Relaxed structures from a DFT study of a Si dangling bond (backed by three C) near the interface of SiO2 on 4H-SiC(1-100)

They can include metastable forms and reference structures, such as a clean host or a free molecule. Learned potentials proposed many of the starting structures, and made any amorphous part.

A reaction's end (C80H5O69Si112, net moment 1 μB), relaxed in r2SCAN:
266
Lattice="12.3112 0 0 0 10.0772 0 -0.1149 0.7693 25.09" pbc="T T T"
Si 7.63 5.171 0.185
Si 4.535 5.282 0.17
C 7.766 7.076 0.201
C 1.496 7.187 0.235
C 4.611 7.196 0.152
H 3.041 10.035 0.172
Si 10.755 5.148 0.348
Si 1.485 5.297 0.31
C 10.748 7.04 0.37
Si 6.102 2.697 1.135
Si 3.033 2.788 1.12
C 9.159 4.546 1.127
C 6.081 4.581 1.051
Si 3.061 7.768 1.127
Si 6.168 7.778 1.051
Si 9.19 2.702 1.224
Si 12.301 2.656 1.157
C -0.005 4.542 1.173
C 3.04 4.681 1.182
Si 9.219 7.764 1.195
Si 12.287 7.766 1.181
C 3.049 9.636 1.196
C 12.24 9.644 1.19
C 6.173 9.661 1.157
C 9.198 9.659 1.176
Si 1.504 0.2 2.039
Si 4.598 0.209 2.02
C 1.534 2.093 2.029
C 4.557 2.107 2.003
Si 7.67 0.195 2.087
Si 10.729 0.192 2.093
C 7.639 2.092 2.066
C 10.749 2.087 2.07
Si 6.115 5.223 2.873
Si 9.186 5.218 2.914
Si 12.288 5.207 2.946
Si 3.05 5.256 2.945
C 3.058 7.144 2.916
C 6.153 7.123 2.851
C 9.212 7.114 2.946
C 12.291 7.108 2.941
Si 1.518 2.713 3.815
Si 4.576 2.716 3.797
Si 7.656 2.712 3.827
Si 10.746 2.709 3.833
C 1.516 4.602 3.84
C 4.59 4.606 3.804
C 7.649 4.6 3.8
C 10.732 4.597 3.815
Si 7.668 7.742 3.81
Si 10.752 7.738 3.835
Si 1.518 7.753 3.822
Si 4.608 7.758 3.781
C 1.504 9.641 3.82
C 4.6 9.647 3.802
C 7.673 9.63 3.844
C 10.74 9.627 3.851
Si 3.052 0.19 4.697
Si 6.128 0.193 4.707
Si 9.207 0.187 4.732
Si 12.284 0.19 4.72
C 3.048 2.087 4.699
C 6.116 2.087 4.69
C 9.204 2.085 4.716
C 12.286 2.088 4.709
Si 1.508 5.232 5.615
Si 4.591 5.233 5.582
Si 7.661 5.232 5.584
Si 10.739 5.231 5.595
C 1.514 7.127 5.607
C 4.601 7.13 5.571
C 7.67 7.124 5.588
C 10.748 7.122 5.608
Si 3.045 2.711 6.471
Si 6.126 2.71 6.459
Si 9.211 2.711 6.491
Si 12.278 2.713 6.484
C 3.054 4.602 6.494
C 6.122 4.598 6.465
C 9.206 4.601 6.482
C 12.27 4.602 6.497
Si -0.029 7.748 6.502
Si 3.061 7.748 6.482
Si 9.209 7.749 6.49
Si 6.135 7.751 6.473
C -0.029 9.636 6.496
C 3.049 9.637 6.478
C 6.133 9.638 6.48
C 9.215 9.637 6.503
C 4.59 2.084 7.329
C 1.498 2.086 7.359
C 7.665 2.086 7.354
C 10.751 2.094 7.397
Si 1.507 10.268 7.374
Si 4.591 10.265 7.355
Si 7.673 10.269 7.371
Si 10.752 10.272 7.396
Si 6.123 5.23 8.235
C 6.145 7.122 8.245
Si 3.055 5.228 8.282
Si 9.209 5.234 8.264
Si 12.263 5.231 8.282
C -0.037 7.125 8.288
C 3.063 7.123 8.27
C 9.211 7.127 8.268
Si 1.487 2.703 9.13
Si 4.594 2.71 9.083
Si 7.665 2.713 9.123
C 7.657 4.601 9.1
Si 4.622 7.737 9.145
C 4.597 9.621 9.124
C 7.682 9.639 9.145
Si 10.752 2.719 9.188
C 1.49 4.594 9.152
C 4.609 4.599 9.169
C 10.728 4.611 9.212
Si 1.514 7.749 9.155
Si 7.676 7.754 9.153
Si 10.731 7.754 9.186
C 1.501 9.635 9.155
C 10.757 9.643 9.177
C 3.053 2.052 9.916
C 6.111 2.075 9.961
C 9.197 2.085 10.024
Si 3.061 10.233 10.01
Si 6.129 10.27 9.996
Si 9.217 10.279 10.05
C -0.014 2.104 10.112
Si -0.023 10.276 10.087
Si 7.649 5.241 10.848
Si 1.483 5.241 10.921
C 1.518 7.131 10.934
C 4.664 7.118 10.933
C 7.681 7.139 10.94
Si 4.648 5.224 10.984
Si 10.719 5.263 11.022
C 10.712 7.156 10.997
Si 3.035 2.707 11.613
Si 6.069 2.684 11.712
C 3.033 4.594 11.748
Si 9.21 2.69 11.797
C 9.122 4.567 11.778
Si 3.109 7.699 11.78
Si -0.029 7.77 11.813
Si 6.173 7.803 11.837
C 3.066 9.569 11.795
C 6.145 9.676 11.765
C 9.221 9.699 11.842
Si -0.015 2.759 11.932
C 6.209 4.557 11.861
C -0.045 4.655 11.932
Si 9.175 7.822 11.88
C -0.02 9.632 11.886
C 4.518 2.103 12.588
C 7.604 2.119 12.632
Si 4.59 10.29 12.638
C 1.613 2.053 12.653
C 10.734 2.092 12.721
Si 1.566 10.226 12.694
Si 7.649 10.332 12.68
Si 10.761 10.296 12.797
O 8.699 4.947 13.152
O 3.28 6.928 13.235
O 12.243 7.111 13.316
Si 7.155 4.454 13.526
Si 2.989 5.336 13.457
O 6.38 7.497 13.467
O 8.972 7.566 13.513
Si 0.081 5.513 13.619
H 10.665 2.484 13.746
O 7.306 2.839 13.885
O 2.125 2.523 13.954
Si 3.768 2.774 14.129
O 1.561 5.247 14.201
O 1.72 9.72 14.226
O 7.607 9.723 14.197
O 4.006 4.403 14.329
Si 7.653 8.092 14.344
O 10.818 9.831 14.37
O 11.377 5.099 14.803
O 6.654 5.123 14.874
O 4.21 2.072 15.49
O 2.787 7.741 15.742
Si 1.753 8.998 15.668
O 7.647 7.808 15.937
Si 11.183 9.409 15.897
O 0.229 8.513 15.96
H 8.077 2.172 16.218
O 11.04 3.091 16.437
Si 11.333 4.681 16.366
Si 6.104 5.166 16.39
O 5.071 6.415 16.449
O 9.949 8.675 16.606
O 11.521 0.61 16.809
Si 3.984 7.531 16.83
O 2.27 10.097 16.756
H 8.222 2.27 16.94
Si 4.193 2.839 16.919
O 5.477 3.791 16.965
O 2.947 3.859 17.076
O 0.445 4.935 17.138
O 10.112 5.438 17.087
O 4.618 9.032 17.093
Si 8.502 8.345 17.248
O 7.404 5.282 17.293
Si 11.7 2.034 17.469
O 0.937 2.426 17.727
Si 3.58 10.152 17.724
Si 1.531 3.932 17.834
O 4.163 1.576 17.939
Si 8.794 5.529 18.023
O 7.763 9.624 17.971
O 3.252 7.103 18.218
O 8.686 7.14 18.354
O 11.021 2.154 18.925
O 8.892 4.359 19.161
O 3.183 9.593 19.196
O 1.819 4.346 19.368
Si 8.018 10.199 19.502
Si 3.336 8.013 19.559
O 9.595 9.792 19.611
O 7.89 1.782 19.787
O 4.82 7.775 20.144
Si 8.562 3.243 20.326
O 11.698 8.158 20.339
Si 11.284 2.163 20.526
O 2.09 7.6 20.477
O 7.018 9.313 20.481
Si 10.678 9.376 20.734
Si 1.21 4.343 20.865
O 0.206 3.083 21.002
O 11.546 10.719 21.032
O 9.909 2.785 21.108
O 0.388 5.736 21.06
Si 0.612 7.343 21.069
Si 6.112 8.063 21.067
O 6.936 6.67 21.234
O 7.786 4.174 21.444
O 2.441 4.148 21.938
O 9.682 8.982 21.938
Si 7.804 5.646 22.16
O 9.243 6.43 22.346
O 5.492 8.334 22.531
O 0.615 7.902 22.573
Si 9.379 7.898 23.063
O 2.937 8.966 23.11
Si 2.746 4.511 23.485
Si 1.407 8.795 23.642
Si 4.475 8.929 23.611
O 4.097 5.422 23.75
O 7.314 5.473 23.711
O 0.772 10.31 23.682
O 4.968 10.495 23.734
O 7.649 0.904 23.855
O 10.497 0.876 23.886
O 1.461 5.426 23.901
O 8.001 8.248 23.899
H 10.698 5.499 24.028
O 10.655 8.132 24.043
Si 11.986 1.043 24.561
Si 6.173 1.121 24.551
Si 9.073 1.211 24.597
O 2.861 3.265 24.563
O 5.961 2.731 24.745
O -0.089 2.662 24.765
O 9.083 2.833 24.811

A reaction's end (C80H5O69Si112, net moment 1 μB), relaxed in r2SCAN under constraints:
266
Lattice="12.3112 0 0 0 10.0772 0 -0.1149 0.7693 25.09" pbc="T T T"
Si 7.63 5.172 0.182
Si 4.536 5.284 0.169
C 7.766 7.077 0.202
C 1.498 7.189 0.236
C 4.612 7.198 0.151
H 3.043 10.036 0.171
Si 10.757 5.15 0.345
Si 1.487 5.299 0.31
C 10.748 7.042 0.368
C 6.082 4.582 1.049
Si 6.103 2.698 1.134
Si 3.035 2.789 1.12
C 9.16 4.548 1.124
Si 3.063 7.769 1.127
Si 6.169 7.779 1.051
Si 9.192 2.704 1.222
Si 12.303 2.658 1.155
C -0.003 4.543 1.171
C 3.042 4.683 1.181
Si 9.22 7.765 1.194
Si 12.288 7.767 1.179
C 3.05 9.637 1.195
C 12.242 9.646 1.189
C 6.174 9.662 1.156
C 9.2 9.66 1.175
Si 1.506 0.201 2.038
Si 4.6 0.21 2.019
C 1.535 2.094 2.028
C 4.559 2.109 2.002
Si 7.672 0.196 2.086
Si 10.73 0.193 2.092
C 7.641 2.093 2.065
C 10.75 2.088 2.069
Si 6.117 5.224 2.872
Si 9.187 5.219 2.912
Si 12.29 5.208 2.945
Si 3.052 5.257 2.944
C 3.061 7.146 2.915
C 6.155 7.124 2.851
C 9.214 7.115 2.945
C 12.293 7.109 2.939
Si 1.52 2.714 3.814
Si 4.577 2.717 3.796
Si 7.658 2.713 3.825
Si 10.748 2.71 3.831
C 1.518 4.603 3.839
C 4.592 4.607 3.803
C 7.651 4.601 3.798
C 10.734 4.598 3.813
Si 7.67 7.743 3.808
Si 10.754 7.739 3.833
Si 1.52 7.754 3.821
Si 4.61 7.76 3.78
C 1.506 9.642 3.818
C 4.602 9.648 3.801
C 7.675 9.631 3.843
C 10.742 9.628 3.85
Si 3.054 0.191 4.696
Si 6.13 0.194 4.705
Si 9.21 0.189 4.731
Si 12.286 0.192 4.719
C 3.05 2.088 4.698
C 6.119 2.088 4.689
C 9.206 2.087 4.715
C 12.288 2.089 4.708
Si 1.51 5.233 5.614
Si 4.594 5.234 5.581
Si 7.664 5.233 5.583
Si 10.742 5.232 5.594
C 1.517 7.128 5.605
C 4.603 7.131 5.569
C 7.673 7.125 5.586
C 10.752 7.123 5.606
Si 3.047 2.712 6.47
Si 6.128 2.711 6.458
Si 9.213 2.712 6.49
Si 12.28 2.714 6.483
C 3.057 4.603 6.493
C 6.125 4.599 6.463
C 9.209 4.602 6.48
C 12.273 4.603 6.497
Si -0.026 7.749 6.5
Si 3.063 7.749 6.479
Si 6.138 7.752 6.47
Si 9.213 7.75 6.486
C -0.026 9.637 6.495
C 3.051 9.638 6.477
C 6.136 9.639 6.478
C 9.218 9.639 6.501
C 4.592 2.085 7.328
C 1.501 2.087 7.359
C 7.668 2.087 7.353
C 10.754 2.095 7.397
Si 1.51 10.269 7.373
Si 4.593 10.266 7.353
Si 7.676 10.27 7.369
Si 10.755 10.273 7.395
Si 6.126 5.231 8.233
C 6.149 7.123 8.241
Si 3.058 5.229 8.281
Si 9.212 5.235 8.262
Si 12.265 5.232 8.282
C -0.033 7.125 8.286
C 3.066 7.124 8.268
C 9.217 7.128 8.263
Si 1.49 2.705 9.13
Si 4.597 2.711 9.082
Si 7.667 2.714 9.123
C 7.66 4.601 9.098
Si 4.626 7.738 9.14
Si 7.682 7.755 9.146
C 4.6 9.622 9.121
C 7.685 9.64 9.142
Si 10.755 2.72 9.188
C 1.493 4.595 9.151
C 4.612 4.6 9.167
C 10.731 4.612 9.213
Si 1.518 7.749 9.154
Si 10.736 7.755 9.182
C 1.505 9.636 9.155
C 10.761 9.644 9.176
C 3.056 2.054 9.917
C 6.113 2.076 9.961
C 9.199 2.087 10.025
Si 3.063 10.234 10.008
Si 6.134 10.269 9.993
Si 9.22 10.281 10.048
C -0.011 2.105 10.112
Si -0.019 10.277 10.087
Si 7.652 5.241 10.847
Si 1.487 5.242 10.92
C 1.524 7.133 10.934
C 4.669 7.118 10.928
C 7.691 7.139 10.928
Si 4.651 5.225 10.982
Si 10.722 5.264 11.022
C 10.719 7.157 10.992
Si 3.038 2.707 11.616
Si 6.072 2.684 11.715
C 3.037 4.595 11.749
Si 9.212 2.692 11.8
C 9.123 4.569 11.782
Si 3.116 7.702 11.778
Si -0.025 7.77 11.812
Si 6.184 7.802 11.82
C 3.076 9.574 11.792
C 6.143 9.678 11.761
C 9.225 9.7 11.838
Si -0.012 2.76 11.932
C 6.21 4.557 11.859
C -0.042 4.655 11.931
Si 9.184 7.823 11.874
C -0.015 9.632 11.887
C 4.519 2.101 12.593
C 7.605 2.12 12.636
Si 4.594 10.291 12.635
C 1.615 2.052 12.655
C 10.738 2.093 12.721
Si 1.573 10.224 12.696
Si 7.652 10.331 12.676
Si 10.764 10.297 12.795
O 8.694 4.95 13.155
O 3.287 6.932 13.236
O 12.243 7.111 13.316
O 6.418 7.464 13.437
Si 7.149 4.456 13.53
Si 2.993 5.34 13.457
O 8.995 7.566 13.508
Si 0.083 5.513 13.618
H 10.669 2.484 13.746
O 7.306 2.841 13.889
O 2.125 2.524 13.957
Si 3.769 2.775 14.136
H 4.64 9.812 14.054
O 1.565 5.252 14.199
O 1.737 9.711 14.226
O 7.61 9.711 14.187
O 4.005 4.404 14.332
Si 7.669 8.081 14.333
O 10.821 9.831 14.368
O 11.38 5.093 14.802
O 6.63 5.122 14.874
H 5.073 8.634 14.967
O 4.2 2.074 15.501
Si 1.761 8.998 15.675
O 2.789 7.738 15.772
O 7.663 7.797 15.927
Si 11.187 9.412 15.896
O 0.234 8.519 15.961
Si 11.335 4.689 16.368
Si 6.108 5.154 16.402
O 11.018 3.102 16.457
O 5.078 6.402 16.51
O 9.957 8.675 16.608
O 11.519 0.62 16.801
O 2.274 10.102 16.76
Si 4.191 2.837 16.933
Si 3.99 7.531 16.862
O 5.489 3.772 16.976
O 2.955 3.869 17.091
O 0.452 4.939 17.13
O 10.13 5.464 17.095
Si 8.506 8.347 17.241
O 4.61 9.029 17.191
O 7.433 5.252 17.273
Si 11.699 2.039 17.472
O 0.937 2.432 17.713
Si 1.532 3.938 17.835
Si 3.553 10.157 17.767
O 4.143 1.58 17.963
Si 8.805 5.533 18.022
O 7.772 9.636 17.955
O 3.232 7.099 18.238
O 8.671 7.142 18.351
O 11.033 2.147 18.933
O 8.908 4.367 19.164
O 3.121 9.597 19.229
O 1.801 4.346 19.373
Si 8.02 10.204 19.491
Si 3.313 8.014 19.576
O 9.594 9.79 19.608
O 7.895 1.787 19.778
O 4.805 7.796 20.151
Si 8.566 3.247 20.322
O 11.688 8.149 20.349
Si 11.284 2.157 20.535
O 2.081 7.577 20.5
O 7.015 9.317 20.466
Si 10.672 9.373 20.737
Si 1.202 4.339 20.874
O 0.208 3.072 21.018
O 11.542 10.713 21.04
O 9.908 2.783 21.109
O 0.37 5.726 21.076
Si 0.598 7.333 21.084
Si 6.107 8.072 21.062
O 6.927 6.675 21.228
O 7.784 4.179 21.437
O 2.44 4.149 21.938
O 9.669 8.987 21.938
Si 7.798 5.651 22.154
O 9.237 6.434 22.342
O 5.499 8.344 22.531
O 0.605 7.901 22.585
Si 9.372 7.9 23.062
O 2.938 8.963 23.108
Si 2.748 4.512 23.485
Si 1.407 8.795 23.643
Si 4.476 8.932 23.61
O 4.099 5.423 23.749
O 7.31 5.476 23.707
O 0.776 10.312 23.683
O 4.965 10.499 23.736
O 7.649 0.906 23.854
O 10.499 0.877 23.885
O 1.463 5.428 23.901
O 7.996 8.25 23.899
H 10.7 5.502 24.025
O 10.648 8.135 24.041
Si 11.988 1.044 24.56
Si 6.173 1.122 24.551
Si 9.074 1.212 24.595
O 2.863 3.266 24.563
O 5.962 2.733 24.744
O -0.088 2.664 24.764
O 9.084 2.834 24.81

A reaction's end (C80H5O69Si112, net moment 1 μB), relaxed in r2SCAN:
266
Lattice="12.3112 0 0 0 10.0772 0 -0.1149 0.7693 25.09" pbc="T T T"
C 4.606 7.196 0.146
Si 7.623 5.169 0.179
Si 4.53 5.282 0.166
C 7.758 7.074 0.2
C 1.492 7.188 0.235
H 3.038 10.034 0.167
Si 10.751 5.149 0.341
Si 1.481 5.298 0.309
C 10.741 7.041 0.364
C 6.076 4.58 1.046
Si 6.162 7.777 1.048
Si 6.097 2.696 1.131
Si 3.029 2.788 1.118
C 9.154 4.546 1.12
Si 3.058 7.768 1.124
Si 9.186 2.702 1.218
Si 12.297 2.657 1.152
C 12.302 4.542 1.168
C 3.037 4.681 1.179
Si 9.213 7.763 1.192
Si 12.281 7.766 1.175
C 3.045 9.636 1.191
C 12.236 9.645 1.185
C 6.168 9.66 1.152
C 9.193 9.659 1.17
Si 1.5 0.2 2.034
Si 4.594 0.209 2.015
C 1.529 2.093 2.025
C 4.553 2.107 1.999
Si 7.666 0.195 2.081
Si 10.724 0.192 2.087
C 7.635 2.091 2.061
C 10.744 2.087 2.065
C 6.149 7.122 2.848
Si 6.111 5.223 2.869
Si 9.181 5.218 2.908
Si 12.284 5.207 2.942
Si 3.047 5.256 2.942
C 3.056 7.144 2.912
C 9.208 7.114 2.942
C 12.286 7.108 2.936
Si 1.514 2.713 3.81
Si 4.572 2.716 3.793
Si 7.652 2.712 3.822
Si 10.742 2.709 3.827
C 1.512 4.603 3.835
C 4.587 4.606 3.8
C 7.645 4.6 3.795
C 10.728 4.597 3.81
Si 7.664 7.741 3.805
Si 10.748 7.738 3.829
Si 1.514 7.753 3.817
Si 4.604 7.758 3.777
C 1.501 9.641 3.814
C 4.596 9.647 3.798
C 7.669 9.63 3.839
C 10.736 9.627 3.844
Si 3.049 0.19 4.692
Si 6.125 0.193 4.701
Si 9.204 0.188 4.726
Si 12.28 0.191 4.713
C 3.045 2.087 4.694
C 6.113 2.087 4.686
C 9.201 2.086 4.711
C 12.282 2.088 4.704
Si 1.506 5.232 5.61
Si 4.589 5.233 5.578
Si 7.659 5.232 5.58
Si 10.736 5.231 5.59
C 1.512 7.127 5.601
C 4.598 7.13 5.566
C 7.667 7.124 5.583
C 10.746 7.122 5.602
Si 3.042 2.711 6.467
Si 6.124 2.71 6.455
Si 9.208 2.712 6.486
Si 12.275 2.713 6.479
C 3.052 4.602 6.49
C 6.12 4.598 6.461
C 9.203 4.601 6.477
C 12.267 4.602 6.492
Si -0.031 7.748 6.495
Si 3.059 7.748 6.477
Si 9.207 7.749 6.484
Si 6.133 7.751 6.468
C 3.047 9.637 6.473
C 6.131 9.638 6.474
C 9.213 9.638 6.496
C 12.28 9.636 6.488
C 4.587 2.084 7.325
Si 4.589 10.266 7.349
C 1.496 2.086 7.354
C 7.663 2.086 7.35
C 10.749 2.094 7.392
Si 1.504 10.268 7.366
Si 7.671 10.27 7.365
Si 10.751 10.272 7.389
Si 6.122 5.23 8.231
C 6.144 7.123 8.239
Si 3.053 5.229 8.278
Si 9.207 5.234 8.259
Si 12.261 5.232 8.277
C -0.037 7.124 8.28
C 3.062 7.124 8.265
C 9.211 7.127 8.261
Si 1.486 2.704 9.125
Si 4.592 2.711 9.079
Si 7.663 2.714 9.12
C 1.488 4.594 9.147
C 7.655 4.601 9.097
Si 1.513 7.749 9.148
Si 4.622 7.738 9.14
Si 7.676 7.755 9.146
C 1.499 9.635 9.144
C 4.598 9.622 9.118
C 7.682 9.639 9.136
Si 10.75 2.719 9.183
C 4.607 4.6 9.166
C 10.726 4.61 9.208
Si 10.732 7.754 9.176
C 10.759 9.643 9.168
C 3.051 2.053 9.913
C 6.109 2.076 9.958
C 9.195 2.086 10.021
Si 3.058 10.234 9.998
Si 6.131 10.271 9.99
Si 9.219 10.279 10.04
C -0.016 2.103 10.107
Si -0.022 10.275 10.08
Si 7.647 5.242 10.846
Si 1.481 5.241 10.916
C 1.518 7.131 10.928
C 4.666 7.12 10.93
C 7.683 7.14 10.931
Si 4.647 5.225 10.981
Si 10.718 5.263 11.018
C 10.716 7.155 10.984
Si 3.033 2.709 11.61
Si 6.068 2.686 11.71
C 3.03 4.596 11.746
Si 9.209 2.692 11.795
C 9.119 4.568 11.78
Si 3.109 7.7 11.772
Si -0.029 7.768 11.807
Si 6.179 7.806 11.831
C 3.061 9.569 11.775
C 6.15 9.679 11.759
C 9.229 9.697 11.826
Si -0.016 2.757 11.926
C 6.206 4.558 11.859
C -0.046 4.652 11.927
Si 9.183 7.82 11.865
C -0.017 9.63 11.881
C 1.611 2.05 12.649
C 4.515 2.108 12.589
C 7.602 2.121 12.63
Si 4.583 10.297 12.602
C 10.734 2.09 12.717
Si 1.571 10.222 12.69
Si 7.663 10.333 12.668
Si 10.764 10.293 12.79
O 8.692 4.941 13.156
O 3.277 6.934 13.232
O 12.235 7.108 13.31
Si 7.146 4.45 13.529
Si 2.986 5.341 13.454
O 6.401 7.502 13.459
O 8.996 7.548 13.496
Si 0.076 5.51 13.614
H 10.666 2.481 13.742
O 7.3 2.835 13.886
O 2.116 2.526 13.95
Si 3.758 2.776 14.135
O 1.558 5.255 14.198
O 1.749 9.708 14.22
O 7.68 9.716 14.178
O 3.996 4.405 14.332
Si 7.684 8.087 14.327
O 10.834 9.824 14.362
H 5.122 9.756 14.736
O 11.376 5.086 14.799
O 6.622 5.119 14.871
H 5.487 9.72 15.396
O 4.178 2.077 15.504
Si 1.778 8.993 15.667
O 2.822 7.743 15.762
O 7.663 7.803 15.92
Si 11.199 9.402 15.889
O 0.251 8.512 15.955
Si 11.334 4.676 16.363
Si 6.103 5.143 16.4
O 11.022 3.088 16.451
O 5.07 6.391 16.516
O 9.968 8.661 16.6
O 11.526 0.606 16.801
O 2.29 10.092 16.757
Si 4.189 2.822 16.941
Si 3.97 7.496 16.895
O 5.489 3.758 16.974
O 2.96 3.86 17.12
O 0.451 4.927 17.125
O 10.127 5.448 17.09
Si 8.514 8.341 17.233
O 7.427 5.249 17.269
O 4.603 8.978 17.251
Si 11.699 2.028 17.47
O 0.937 2.422 17.717
Si 1.527 3.929 17.843
Si 3.552 10.134 17.785
O 7.775 9.632 17.942
O 4.156 1.555 17.962
Si 8.802 5.525 18.017
O 3.188 7.065 18.255
O 8.674 7.136 18.342
O 11.029 2.138 18.93
O 8.9 4.359 19.159
O 3.089 9.58 19.241
O 1.78 4.345 19.381
Si 8.01 10.196 19.483
Si 3.287 7.995 19.587
O 9.584 9.781 19.605
O 7.884 1.78 19.771
O 4.786 7.779 20.146
Si 8.556 3.239 20.317
O 11.671 8.136 20.357
O 6.998 9.306 20.447
Si 11.274 2.146 20.533
O 2.064 7.56 20.519
Si 10.657 9.364 20.738
Si 1.185 4.331 20.882
O 0.195 3.06 21.024
O 11.531 10.702 21.037
O 9.896 2.772 21.104
O 0.347 5.714 21.091
Si 0.578 7.32 21.097
Si 6.092 8.063 21.052
O 6.914 6.668 21.222
O 7.775 4.174 21.432
O 2.429 4.142 21.94
O 9.649 8.987 21.936
Si 7.787 5.646 22.15
O 9.224 6.433 22.337
O 5.486 8.344 22.52
O 0.588 7.897 22.593
Si 9.356 7.898 23.06
O 2.929 8.959 23.104
Si 2.741 4.509 23.485
Si 1.4 8.794 23.643
Si 4.468 8.929 23.605
O 4.093 5.42 23.746
O 7.302 5.473 23.703
O 0.77 10.311 23.68
O 4.959 10.496 23.731
O 7.643 0.904 23.85
O 10.493 0.877 23.88
O 1.457 5.427 23.899
O 7.98 8.247 23.896
H 10.694 5.501 24.021
O 10.632 8.136 24.038
Si 6.167 1.12 24.547
Si 11.982 1.044 24.557
Si 9.068 1.21 24.591
O 2.857 3.263 24.562
O 5.955 2.73 24.74
O -0.093 2.664 24.76
O 9.077 2.833 24.806
